Relaxed structures from a DFT study of interstitial C at the Σ3 (112)[1-10] symmetric tilt grain boundary in fluorite CoSi2

They can include metastable forms and reference structures, such as a clean host or a free molecule. Learned potentials proposed many of the starting structures, and made any amorphous part.

A periodic cell (CCo66Si132), relaxed in r2SCAN with the first 27 atoms held:
199
Lattice="11.276 0 0 0 9.2068 0 0 0 24.1439" pbc="T T T"
Si 0.94 2.665 0.966
Si 4.698 2.665 0.966
Si 8.457 2.665 0.966
Co 0.94 4.941 1.145
Co 4.698 4.941 1.145
Co 8.457 4.941 1.145
Si 0.94 7.253 1.174
Si 4.698 7.253 1.174
Si 8.457 7.253 1.174
Si 0.94 2.049 22.768
Si 4.698 2.049 22.768
Si 8.457 2.049 22.768
Si 0.94 6.707 22.861
Si 4.698 6.707 22.861
Si 8.457 6.707 22.861
Co 0.94 4.336 22.952
Co 4.698 4.336 22.952
Co 8.457 4.336 22.952
Si 2.819 5.311 23.992
Si 6.578 5.311 23.992
Si 10.336 5.311 23.992
Co 2.819 7.699 24.004
Co 6.578 7.699 24.004
Co 10.336 7.699 24.004
Si 2.819 0.884 24.141
Si 6.578 0.884 24.141
Si 10.336 0.884 24.141
Co 2.816 1.853 1.999
Co 6.574 1.855 2.002
Co 10.334 1.851 2.001
Si 2.813 8.725 2.091
Si 6.568 8.726 2.09
Si 10.328 8.724 2.092
Si 2.818 4.178 2.208
Si 6.575 4.18 2.208
Si 10.334 4.175 2.203
Si 0.934 1.134 3.194
Si 4.69 1.137 3.198
Si 8.449 1.138 3.193
Co 0.931 8.055 3.245
Co 4.689 8.058 3.246
Co 8.442 8.058 3.243
Si 0.932 5.719 3.262
Si 4.688 5.722 3.263
Si 8.445 5.721 3.264
Si 2.806 2.63 4.249
Si 6.562 2.632 4.254
Si 10.327 2.629 4.252
Co 2.811 4.947 4.342
Co 10.323 4.943 4.334
Co 6.566 4.95 4.344
Si 2.81 7.257 4.344
Si 10.321 7.255 4.332
Si 6.564 7.262 4.352
Co 0.931 1.886 5.357
Co 4.678 1.893 5.36
Co 8.443 1.893 5.355
Si 0.927 4.182 5.404
Si 4.687 4.192 5.421
Si 8.444 4.194 5.416
Si 0.923 8.791 5.412
Si 4.686 8.794 5.415
Si 8.424 8.796 5.408
Si 6.556 1.126 6.443
Si 10.321 1.129 6.448
Si 2.802 1.124 6.462
Si 2.807 5.723 6.501
Si 6.558 5.732 6.503
Si 10.309 5.726 6.489
Co 2.812 8.029 6.512
Co 6.553 8.03 6.529
Co 10.295 8.031 6.491
Si 0.921 2.646 7.543
Si 4.662 2.665 7.539
Si 8.435 2.673 7.526
Si 0.91 7.244 7.518
Co 0.913 4.951 7.569
Co 4.691 4.977 7.598
Co 8.434 4.98 7.594
Si 4.675 7.27 7.63
Si 8.428 7.275 7.618
Co 6.543 1.895 8.608
Co 10.319 1.901 8.634
Si 2.799 4.17 8.618
Si 10.264 8.811 8.617
Co 2.789 1.875 8.655
Si 6.563 4.185 8.667
Si 10.307 4.194 8.652
Si 2.782 8.787 8.661
Si 6.528 8.79 8.674
Si 8.426 1.139 9.616
Si 0.911 1.111 9.739
Si 4.671 1.103 9.669
Si 0.889 5.657 9.711
Si 8.412 5.698 9.743
Co 0.837 8.01 9.67
Si 4.714 5.66 9.768
Co 4.663 8.034 9.903
Co 8.409 8.09 9.871
Si 2.71 7.106 10.566
Si 10.316 7.2 10.697
Si 2.806 2.5 10.838
Si 6.562 2.517 10.789
Si 10.294 2.553 10.795
Co 2.847 4.848 10.785
Si 6.537 7.173 10.75
Co 6.591 4.875 10.887
Co 10.264 4.918 10.856
Si 0.939 4.115 11.735
Co 8.399 1.433 11.91
Co 4.733 1.517 11.943
Si 8.474 3.849 11.95
Si 4.696 3.905 11.896
Si 0.833 8.727 11.866
Co 0.863 1.808 12.053
Si 8.433 8.286 12.101
Si 4.269 8.421 12.151
C 2.422 7.87 12.287
Si 10.375 6.493 13.026
Si 6.613 6.509 13.065
Co 2.767 4.186 13.166
Co 6.597 4.231 13.206
Co 10.434 4.192 13.189
Si 2.878 1.895 13.257
Si 6.591 1.923 13.263
Si 10.195 1.93 13.263
Si 2.933 6.367 13.255
Co 1.037 7.473 13.918
Co 4.775 7.284 14.143
Co 8.525 7.31 14.089
Si 4.747 0.435 14.216
Si 8.447 0.43 14.194
Si 0.906 0.564 14.188
Si 4.743 4.952 14.286
Si 8.506 4.998 14.257
Si 0.959 5.073 14.262
Si 10.407 8.07 15.216
Co 2.838 1.124 15.324
Co 6.598 1.132 15.344
Co 10.316 1.151 15.338
Si 2.833 3.459 15.331
Si 6.603 3.465 15.343
Si 10.347 3.478 15.345
Si 6.634 8.045 15.284
Si 2.881 8.058 15.309
Si 0.975 6.604 16.285
Si 8.487 6.561 16.331
Si 4.713 1.928 16.433
Si 8.464 1.947 16.446
Si 0.948 1.958 16.418
Co 4.704 4.229 16.417
Co 0.958 4.291 16.384
Co 8.478 4.255 16.407
Si 4.742 6.542 16.367
Co 2.838 7.303 17.437
Co 6.615 7.307 17.45
Co 10.382 7.325 17.388
Si 2.834 0.409 17.5
Si 6.597 0.402 17.509
Si 10.348 0.422 17.5
Si 2.837 5.005 17.499
Si 6.593 5.003 17.491
Si 10.352 5.019 17.49
Si 0.961 8.094 18.52
Si 4.718 8.077 18.522
Si 8.496 8.085 18.514
Co 0.952 1.192 18.587
Co 4.71 1.173 18.6
Co 8.469 1.183 18.608
Si 0.95 3.497 18.562
Si 4.708 3.474 18.588
Si 8.469 3.486 18.578
Si 2.829 6.54 19.61
Si 6.591 6.535 19.615
Si 10.351 6.554 19.585
Si 2.829 1.947 19.683
Si 6.586 1.943 19.689
Si 10.348 1.956 19.683
Co 2.827 4.235 19.676
Co 6.586 4.232 19.675
Co 10.347 4.248 19.668
Si 0.946 0.426 20.728
Si 4.704 0.418 20.737
Si 8.465 0.42 20.737
Si 0.948 5.03 20.737
Si 4.707 5.024 20.738
Si 8.466 5.026 20.736
Co 0.947 7.323 20.685
Co 4.709 7.316 20.691
Co 8.473 7.318 20.684
Si 2.827 8.095 21.717
Si 6.59 8.092 21.715
Si 10.346 8.097 21.718
Si 2.82 3.567 21.837
Si 6.58 3.566 21.838
Si 10.339 3.57 21.832
Co 2.821 1.168 21.912
Co 6.58 1.165 21.916
Co 10.34 1.172 21.911

A periodic cell (CCo66Si132), relaxed in r2SCAN with the first 27 atoms held:
199
Lattice="11.276 0 0 0 9.2068 0 0 0 24.1439" pbc="T T T"
Si 0.94 2.665 0.966
Si 4.698 2.665 0.966
Si 8.457 2.665 0.966
Co 0.94 4.941 1.145
Co 4.698 4.941 1.145
Co 8.457 4.941 1.145
Si 0.94 7.253 1.174
Si 4.698 7.253 1.174
Si 8.457 7.253 1.174
Si 0.94 2.049 22.768
Si 4.698 2.049 22.768
Si 8.457 2.049 22.768
Si 0.94 6.707 22.861
Si 4.698 6.707 22.861
Si 8.457 6.707 22.861
Co 0.94 4.336 22.952
Co 4.698 4.336 22.952
Co 8.457 4.336 22.952
Si 2.819 5.311 23.992
Si 6.578 5.311 23.992
Si 10.336 5.311 23.992
Co 2.819 7.699 24.004
Co 6.578 7.699 24.004
Co 10.336 7.699 24.004
Si 2.819 0.884 24.141
Si 6.578 0.884 24.141
Si 10.336 0.884 24.141
Co 2.818 1.862 2.005
Co 6.577 1.861 2.004
Co 10.336 1.862 2.005
Si 2.818 8.735 2.086
Si 6.577 8.734 2.086
Si 10.336 8.736 2.086
Si 2.818 4.189 2.208
Si 6.578 4.188 2.204
Si 10.337 4.189 2.207
Si 0.938 1.16 3.206
Si 4.697 1.159 3.204
Si 8.455 1.159 3.204
Co 0.938 8.079 3.241
Co 4.696 8.078 3.24
Co 8.457 8.078 3.24
Si 0.939 5.745 3.259
Si 4.696 5.744 3.259
Si 8.458 5.744 3.258
Si 6.577 2.663 4.249
Si 2.82 2.662 4.255
Si 10.335 2.663 4.256
Co 2.816 4.979 4.337
Co 6.577 4.98 4.332
Co 10.337 4.98 4.337
Si 2.816 7.293 4.341
Si 6.576 7.293 4.336
Si 10.335 7.293 4.341
Co 0.939 1.94 5.369
Co 4.704 1.942 5.364
Co 8.45 1.942 5.364
Si 0.938 4.238 5.421
Si 4.697 4.236 5.408
Si 8.456 4.236 5.409
Si 0.941 8.847 5.4
Si 4.697 8.848 5.398
Si 8.459 8.849 5.398
Si 2.822 1.192 6.464
Si 6.576 1.198 6.486
Si 10.331 1.193 6.464
Si 2.818 5.792 6.488
Si 6.577 5.798 6.481
Si 10.337 5.793 6.488
Co 2.818 8.095 6.498
Co 6.577 8.1 6.488
Co 10.337 8.096 6.498
Si 4.718 2.728 7.546
Si 8.433 2.728 7.547
Si 0.937 2.725 7.557
Co 0.939 5.04 7.582
Co 4.707 5.038 7.562
Co 8.449 5.038 7.563
Si 4.699 7.346 7.571
Si 8.454 7.347 7.572
Si 0.939 7.357 7.578
Co 2.845 1.994 8.629
Co 10.306 1.994 8.629
Si 2.817 8.902 8.639
Si 6.576 8.888 8.626
Si 10.335 8.902 8.64
Co 6.576 1.974 8.695
Si 2.831 4.3 8.654
Si 6.577 4.273 8.655
Si 10.323 4.3 8.654
Si 0.937 1.264 9.731
Si 0.938 5.839 9.681
Si 4.73 5.809 9.685
Si 8.421 5.81 9.686
Si 4.682 1.209 9.767
Si 8.469 1.209 9.769
Co 0.938 8.149 9.793
Co 4.716 8.137 9.764
Co 8.434 8.137 9.764
Si 6.575 7.323 10.718
Si 2.835 7.368 10.699
Si 10.316 7.37 10.698
Si 2.844 2.756 10.753
Si 10.306 2.755 10.753
Co 6.574 5.021 10.845
Co 2.884 5.126 10.845
Co 10.267 5.127 10.845
Si 6.575 2.624 10.865
Si 0.938 4.416 11.679
Co 0.936 2.295 11.797
Si 4.704 4.129 11.762
Si 8.446 4.132 11.762
Si 4.646 8.542 12
Si 8.508 8.544 12
Co 4.62 1.759 12.058
Co 8.529 1.762 12.06
Si 0.938 8.199 12.109
C 0.937 0.685 12.824
Co 2.782 3.93 13.046
Co 10.368 3.931 13.047
Si 2.822 6.353 12.991
Si 6.574 6.449 12.992
Si 10.325 6.354 12.99
Co 6.574 4.11 13.121
Si 2.644 1.639 13.24
Si 10.506 1.638 13.239
Si 6.575 1.823 13.269
Co 4.685 7.287 13.991
Co 8.463 7.287 13.99
Co 0.936 7.072 14.114
Si 4.686 0.388 14.22
Si 8.464 0.388 14.221
Si 0.938 4.809 14.248
Si 4.668 4.939 14.211
Si 8.48 4.939 14.21
Si 0.937 0.128 14.593
Si 2.841 7.906 15.246
Si 10.308 7.907 15.246
Si 6.575 7.977 15.204
Co 6.575 1.061 15.33
Si 2.809 3.341 15.293
Si 10.342 3.341 15.294
Si 6.575 3.409 15.292
Co 2.843 1.024 15.394
Co 10.308 1.024 15.395
Co 4.688 4.189 16.343
Co 8.463 4.19 16.342
Si 4.704 6.496 16.28
Si 8.447 6.496 16.28
Si 4.708 1.881 16.438
Si 8.443 1.881 16.437
Co 0.938 4.124 16.389
Si 0.938 6.428 16.357
Si 0.937 1.848 16.457
Co 2.829 7.229 17.419
Co 10.323 7.23 17.418
Co 6.576 7.25 17.38
Si 6.577 0.352 17.502
Si 2.813 4.922 17.466
Si 6.575 4.944 17.453
Si 10.337 4.923 17.466
Si 2.829 0.328 17.556
Si 10.326 0.328 17.557
Si 4.695 3.442 18.545
Si 8.46 3.442 18.545
Si 0.938 8.009 18.504
Si 4.707 8.026 18.502
Si 8.444 8.027 18.502
Co 0.939 1.113 18.618
Co 4.706 1.133 18.608
Co 8.447 1.134 18.608
Si 0.94 3.421 18.583
Co 6.577 4.205 19.646
Si 2.821 6.493 19.601
Si 6.577 6.508 19.58
Si 10.334 6.494 19.601
Si 2.821 1.904 19.689
Si 6.576 1.917 19.685
Si 10.331 1.905 19.689
Co 2.821 4.193 19.664
Co 10.334 4.194 19.664
Si 4.701 0.394 20.744
Si 8.455 0.394 20.744
Si 0.939 4.991 20.726
Si 4.701 4.995 20.723
Si 8.453 4.995 20.723
Co 0.94 7.283 20.68
Co 4.702 7.289 20.677
Co 8.454 7.289 20.677
Si 0.94 0.388 20.753
Si 2.822 8.069 21.708
Si 6.578 8.074 21.71
Si 10.335 8.069 21.707
Si 2.821 3.553 21.834
Si 6.578 3.557 21.825
Si 10.336 3.553 21.835
Co 2.82 1.147 21.921
Co 10.336 1.148 21.921
Co 6.578 1.154 21.918

A periodic cell (CCo66Si132), relaxed in r2SCAN with the first 27 atoms held:
199
Lattice="11.276 0 0 0 9.2068 0 0 0 24.1439" pbc="T T T"
Si 0.94 2.665 0.966
Si 4.698 2.665 0.966
Si 8.457 2.665 0.966
Co 0.94 4.941 1.145
Co 4.698 4.941 1.145
Co 8.457 4.941 1.145
Si 0.94 7.253 1.174
Si 4.698 7.253 1.174
Si 8.457 7.253 1.174
Si 0.94 2.049 22.768
Si 4.698 2.049 22.768
Si 8.457 2.049 22.768
Si 0.94 6.707 22.861
Si 4.698 6.707 22.861
Si 8.457 6.707 22.861
Co 0.94 4.336 22.952
Co 4.698 4.336 22.952
Co 8.457 4.336 22.952
Si 2.819 5.311 23.992
Si 6.578 5.311 23.992
Si 10.336 5.311 23.992
Co 2.819 7.699 24.004
Co 6.578 7.699 24.004
Co 10.336 7.699 24.004
Si 2.819 0.884 24.141
Si 6.578 0.884 24.141
Si 10.336 0.884 24.141
Co 2.819 1.843 1.994
Co 6.578 1.843 1.994
Co 10.338 1.844 1.994
Si 2.817 8.715 2.095
Si 6.577 8.714 2.093
Si 10.336 8.715 2.094
Si 2.819 4.164 2.202
Si 6.577 4.165 2.201
Si 10.337 4.165 2.203
Si 0.94 1.111 3.175
Si 4.697 1.111 3.172
Si 8.457 1.112 3.171
Co 0.938 8.035 3.245
Co 4.697 8.036 3.244
Co 8.457 8.036 3.245
Si 0.94 5.697 3.268
Si 4.696 5.697 3.267
Si 8.456 5.697 3.269
Si 2.82 2.595 4.244
Si 6.577 2.596 4.243
Si 10.341 2.596 4.244
Co 2.818 4.908 4.342
Co 6.574 4.91 4.34
Co 10.338 4.911 4.344
Si 2.818 7.218 4.337
Si 6.576 7.22 4.337
Si 10.335 7.222 4.342
Co 0.945 1.834 5.336
Co 4.698 1.832 5.333
Co 8.461 1.836 5.329
Si 0.94 4.134 5.41
Si 4.696 4.135 5.409
Si 8.454 4.138 5.4
Si 0.941 8.734 5.421
Si 4.697 8.733 5.42
Si 8.459 8.736 5.421
Si 2.821 1.05 6.422
Si 6.58 1.059 6.412
Si 10.338 1.059 6.415
Si 2.813 5.655 6.508
Si 6.561 5.663 6.504
Si 10.335 5.664 6.508
Co 2.819 7.952 6.511
Co 6.575 7.961 6.511
Co 10.338 7.963 6.52
Si 0.946 2.576 7.521
Si 4.697 2.579 7.509
Si 8.459 2.598 7.504
Co 0.935 4.885 7.6
Co 4.689 4.883 7.601
Co 8.442 4.906 7.577
Si 0.94 7.183 7.601
Si 4.695 7.177 7.598
Si 8.457 7.2 7.604
Co 2.827 1.767 8.6
Co 6.585 1.807 8.578
Co 10.339 1.802 8.578
Si 2.812 4.082 8.645
Si 10.318 4.104 8.636
Si 6.581 8.693 8.648
Si 6.573 4.107 8.661
Si 2.814 8.671 8.665
Si 10.345 8.703 8.667
Si 4.763 0.958 9.603
Si 8.463 1.056 9.619
Si 0.93 1.024 9.654
Si 8.413 5.609 9.727
Si 4.691 5.547 9.777
Si 0.915 5.567 9.762
Co 0.945 7.923 9.841
Co 4.692 7.912 9.83
Co 8.444 7.996 9.844
Si 3.102 2.372 10.653
Si 6.612 2.461 10.735
Si 10.286 2.453 10.735
Si 6.575 7.099 10.716
Si 10.312 7.107 10.724
Co 10.235 4.81 10.815
Si 2.815 7.05 10.757
Co 2.824 4.728 10.863
Co 6.589 4.813 10.879
Co 4.803 1.449 11.914
Co 8.439 1.48 11.914
Co 0.809 1.442 11.969
C 2.014 3.058 11.952
Si 8.446 3.849 11.997
Si 4.768 3.855 11.986
Si 0.698 4.243 11.987
Si 0.871 8.348 12.066
Si 4.684 8.315 12.063
Si 8.448 8.322 12.076
Si 6.569 6.624 13.087
Si 10.305 6.673 13.13
Si 2.926 1.941 13.186
Si 10.285 2.087 13.245
Si 2.819 6.614 13.161
Si 6.605 2.064 13.254
Co 2.811 4.355 13.253
Co 6.571 4.372 13.286
Co 10.257 4.413 13.324
Co 0.928 7.445 14.124
Co 4.707 7.439 14.119
Co 8.429 7.457 14.124
Si 4.758 0.534 14.182
Si 0.93 0.561 14.173
Si 8.458 0.568 14.166
Si 0.917 5.125 14.339
Si 4.673 5.11 14.307
Si 8.407 5.137 14.346
Co 2.837 1.249 15.285
Co 6.596 1.245 15.339
Co 10.328 1.25 15.325
Si 2.817 8.161 15.286
Si 6.572 8.161 15.309
Si 10.325 8.171 15.296
Si 2.813 3.559 15.366
Si 6.57 3.566 15.383
Si 10.322 3.571 15.398
Si 0.945 2.02 16.415
Si 4.702 2.023 16.427
Si 8.459 2.034 16.446
Co 4.687 4.333 16.448
Si 4.695 6.646 16.353
Si 0.933 6.652 16.362
Si 8.448 6.657 16.366
Co 0.938 4.331 16.455
Co 8.443 4.343 16.474
Co 2.817 7.388 17.442
Si 2.821 0.484 17.471
Si 6.578 0.482 17.5
Si 10.337 0.485 17.492
Si 2.813 5.083 17.518
Si 6.561 5.086 17.527
Si 10.334 5.087 17.523
Co 6.57 7.387 17.461
Co 10.331 7.39 17.451
Si 0.94 8.145 18.534
Si 4.689 8.146 18.536
Si 8.454 8.145 18.541
Co 0.945 1.237 18.586
Co 4.692 1.236 18.592
Co 8.459 1.235 18.603
Si 0.94 3.535 18.597
Si 4.694 3.535 18.596
Si 8.454 3.532 18.611
Si 2.817 6.59 19.611
Si 6.575 6.586 19.622
Si 10.336 6.589 19.617
Si 2.817 1.99 19.689
Si 6.573 1.988 19.689
Si 10.341 1.988 19.689
Co 2.818 4.283 19.689
Co 6.573 4.279 19.691
Co 10.338 4.281 19.689
Si 8.459 0.449 20.731
Si 0.942 0.452 20.721
Si 4.697 0.451 20.725
Co 8.457 7.349 20.699
Co 0.94 7.351 20.697
Co 4.697 7.351 20.698
Si 0.94 5.058 20.752
Si 4.696 5.058 20.752
Si 8.456 5.057 20.751
Si 2.819 8.117 21.726
Si 6.578 8.118 21.727
Si 10.338 8.118 21.727
Si 2.819 3.582 21.839
Si 6.577 3.582 21.842
Si 10.337 3.582 21.84
Co 2.819 1.185 21.909
Co 6.577 1.186 21.909
Co 10.338 1.187 21.909

A periodic cell (CCo66Si132), relaxed in r2SCAN with the first 27 atoms held:
199
Lattice="11.276 0 0 0 9.2068 0 0 0 24.1439" pbc="T T T"
Si 0.94 2.665 0.966
Si 4.698 2.665 0.966
Si 8.457 2.665 0.966
Co 0.94 4.941 1.145
Co 4.698 4.941 1.145
Co 8.457 4.941 1.145
Si 0.94 7.253 1.174
Si 4.698 7.253 1.174
Si 8.457 7.253 1.174
Si 0.94 2.049 22.768
Si 4.698 2.049 22.768
Si 8.457 2.049 22.768
Si 0.94 6.707 22.861
Si 4.698 6.707 22.861
Si 8.457 6.707 22.861
Co 0.94 4.336 22.952
Co 4.698 4.336 22.952
Co 8.457 4.336 22.952
Si 2.819 5.311 23.992
Si 6.578 5.311 23.992
Si 10.336 5.311 23.992
Co 2.819 7.699 24.004
Co 6.578 7.699 24.004
Co 10.336 7.699 24.004
Si 2.819 0.884 24.141
Si 6.578 0.884 24.141
Si 10.336 0.884 24.141
Co 2.82 1.853 1.994
Co 6.577 1.85 1.993
Co 10.337 1.851 1.994
Si 2.818 8.725 2.093
Si 6.576 8.722 2.091
Si 10.338 8.723 2.092
Si 2.819 4.179 2.205
Si 6.577 4.176 2.2
Si 10.337 4.177 2.203
Si 0.942 1.132 3.178
Si 4.696 1.13 3.179
Si 8.456 1.127 3.17
Co 0.941 8.055 3.246
Co 4.696 8.053 3.246
Co 8.457 8.051 3.241
Si 0.942 5.719 3.265
Si 4.696 5.718 3.263
Si 8.458 5.715 3.264
Si 2.821 2.629 4.241
Si 6.573 2.625 4.236
Si 10.339 2.626 4.238
Co 2.819 4.944 4.344
Co 6.575 4.939 4.335
Co 10.34 4.94 4.341
Si 6.577 7.249 4.338
Si 10.337 7.25 4.341
Si 2.818 7.254 4.351
Co 0.947 1.884 5.335
Co 4.696 1.879 5.335
Co 8.453 1.875 5.32
Si 0.943 4.192 5.422
Si 4.698 4.182 5.411
Si 8.456 4.181 5.4
Si 0.945 8.782 5.417
Si 4.695 8.78 5.416
Si 8.46 8.775 5.408
Si 2.821 1.118 6.437
Si 6.576 1.108 6.415
Si 10.334 1.101 6.388
Si 2.821 5.72 6.503
Si 6.576 5.715 6.492
Si 10.342 5.711 6.501
Co 2.817 8.019 6.529
Co 6.581 8.012 6.506
Co 10.343 8.006 6.514
Si 0.941 2.667 7.503
Si 4.692 2.652 7.507
Si 8.432 2.662 7.48
Co 0.948 4.974 7.619
Co 4.705 4.958 7.593
Co 8.451 4.961 7.58
Si 0.94 7.267 7.632
Si 4.704 7.252 7.599
Si 8.459 7.251 7.6
Co 10.308 1.887 8.518
Co 2.808 1.882 8.616
Co 6.573 1.875 8.579
Si 10.332 4.174 8.634
Si 6.587 8.767 8.637
Si 10.33 8.778 8.64
Si 2.83 4.202 8.671
Si 6.58 4.167 8.66
Si 2.818 8.783 8.669
Si 0.893 1.128 9.566
Si 4.725 1.076 9.611
Si 8.456 1.095 9.573
Si 8.448 5.638 9.739
Si 4.752 5.662 9.744
Si 0.965 5.662 9.776
Co 4.717 8.03 9.83
Co 8.456 8.036 9.841
Co 0.919 8.084 9.904
Si 10.249 2.507 10.692
Si 3.092 2.594 10.672
Si 10.321 7.132 10.709
Si 2.828 7.216 10.728
Si 6.589 7.155 10.713
Si 6.639 2.496 10.754
Co 10.309 4.835 10.852
Co 6.611 4.859 10.886
Co 2.912 4.969 10.872
Co 0.446 1.141 11.864
Co 8.514 1.438 11.886
Co 4.852 1.465 11.919
Si 0.853 4.122 11.938
C 1.803 2.537 11.978
Si 8.461 3.845 11.985
Si 4.749 3.886 11.96
Si 0.901 8.17 12.149
Si 4.702 8.344 12.074
Si 8.504 8.303 12.083
Si 2.832 6.486 13.076
Si 6.58 6.557 13.053
Si 10.313 6.559 13.082
Si 3.01 1.903 13.221
Si 6.656 1.985 13.243
Co 2.778 4.215 13.193
Si 10.256 2.037 13.291
Co 6.574 4.3 13.258
Co 10.305 4.316 13.284
Co 0.947 7.28 14.148
Co 4.695 7.352 14.082
Co 8.45 7.382 14.098
Si 0.895 0.427 14.181
Si 4.767 0.452 14.183
Si 8.459 0.489 14.186
Si 0.935 4.997 14.334
Si 4.656 5.024 14.283
Si 8.434 5.057 14.32
Co 2.81 1.141 15.258
Co 6.591 1.174 15.331
Co 10.322 1.172 15.345
Si 2.814 3.467 15.348
Si 2.818 8.059 15.279
Si 6.575 8.084 15.281
Si 10.344 8.085 15.29
Si 6.571 3.499 15.36
Si 10.328 3.499 15.39
Si 4.695 6.579 16.333
Si 8.453 6.591 16.349
Si 0.943 1.938 16.416
Si 4.687 1.949 16.413
Si 8.454 1.97 16.446
Co 4.681 4.265 16.423
Si 0.94 6.556 16.377
Co 0.945 4.24 16.456
Co 8.445 4.28 16.452
Co 2.825 7.322 17.443
Co 6.571 7.331 17.438
Co 10.333 7.326 17.448
Si 2.819 0.421 17.463
Si 6.576 0.428 17.495
Si 10.336 0.421 17.506
Si 2.816 5.021 17.512
Si 6.559 5.028 17.507
Si 10.338 5.023 17.515
Si 0.944 8.09 18.528
Si 4.696 8.099 18.523
Si 8.452 8.096 18.528
Co 0.948 1.181 18.592
Co 4.689 1.19 18.585
Co 8.454 1.189 18.604
Si 0.941 3.478 18.606
Si 4.694 3.49 18.585
Si 8.454 3.489 18.602
Si 2.819 6.548 19.614
Si 10.336 6.548 19.617
Si 6.577 6.551 19.611
Si 10.34 1.948 19.686
Si 2.819 1.951 19.686
Si 6.57 1.953 19.683
Co 2.82 4.243 19.687
Co 6.572 4.244 19.682
Co 10.336 4.241 19.688
Si 0.942 0.424 20.73
Si 4.697 0.428 20.727
Si 8.457 0.425 20.737
Si 0.94 5.03 20.744
Si 4.697 5.033 20.744
Si 8.453 5.03 20.742
Co 0.94 7.322 20.694
Co 4.699 7.327 20.692
Co 8.457 7.323 20.692
Si 2.821 8.1 21.72
Si 6.579 8.1 21.72
Si 10.337 8.099 21.72
Si 2.82 3.568 21.842
Si 6.577 3.569 21.84
Si 10.336 3.568 21.843
Co 2.819 1.171 21.913
Co 6.577 1.172 21.911
Co 10.338 1.17 21.913
